Relaxed structures: Immm RbO(011) on P63/mmc BN(0001)

4 cells of RbO(011) on 14 of BN(0001), with [1-11] along [11-20]; the film is strained by +1.5% and −1.9% in the plane and +0.1% along its normal. The learned potential PET-MAD placed the film on the substrate, for up to three pairs of terminations. DFT then relaxed up to 6 Å on each side of the interface, with the rest of the substrate held and the rest of the film rigid, and the same atoms of each slab alone.

The strained slab of Immm RbO(011) alone (32 O and 32 Rb atoms), relaxed in r2SCAN+rVV10:
64
Lattice="-5.0046 0 0 1.2511 -15.1693 0 0 0 30.24" pbc="T T F"
Rb -3.307 -11.618 7.175
Rb 0.134 -7.829 7.173
Rb -1.424 -4.036 7.172
Rb -2.989 -0.241 7.173
O 0.83 -14.22 7.754
O -0.74 -10.427 7.756
O -2.3 -6.634 7.753
O -3.859 -2.842 7.752
O -3.225 -13.82 8.857
O 0.21 -10.028 8.859
O -1.35 -6.236 8.856
O -2.909 -2.443 8.856
Rb -0.697 -12.646 9.434
Rb -2.264 -8.85 9.435
Rb -3.824 -5.059 9.432
Rb -0.38 -1.268 9.433
Rb -3.133 -13.887 11.737
Rb 0.307 -10.094 11.737
Rb -1.256 -6.302 11.737
Rb -2.82 -2.509 11.737
O -0.571 -12.682 12.257
O -2.135 -8.89 12.257
O -3.699 -5.098 12.257
O -0.259 -1.305 12.257
O 0.301 -12.348 13.445
O -1.262 -8.556 13.445
O -2.826 -4.763 13.445
O -4.39 -0.971 13.445
Rb -0.575 -14.92 13.97
Rb -2.139 -11.128 13.97
Rb -3.703 -7.336 13.97
Rb -0.263 -3.543 13.97
Rb 0.389 -12.328 16.28
Rb -1.175 -8.536 16.28
Rb -2.739 -4.743 16.28
Rb -4.303 -0.951 16.28
O -0.484 -14.89 16.802
O -2.047 -11.098 16.802
O -3.611 -7.306 16.802
O -0.171 -3.513 16.802
O 0.389 -14.556 17.991
O -1.175 -10.763 17.991
O -2.739 -6.971 17.991
O -4.302 -3.179 17.991
Rb -2.051 -13.336 18.515
Rb -3.615 -9.543 18.515
Rb -0.175 -5.751 18.515
Rb -1.739 -1.959 18.515
Rb 0.47 -14.55 20.828
Rb -1.094 -10.757 20.828
Rb -2.658 -6.965 20.828
Rb -4.222 -3.173 20.828
O -1.982 -13.349 21.367
O -3.546 -9.557 21.367
O -0.106 -5.764 21.367
O -1.67 -1.972 21.367
O -1.071 -12.965 22.515
O -2.635 -9.173 22.515
O -4.199 -5.381 22.515
O -0.758 -1.588 22.515
Rb -3.501 -11.763 23.074
Rb -0.06 -7.971 23.074
Rb -1.624 -4.178 23.074
Rb -3.188 -0.386 23.074
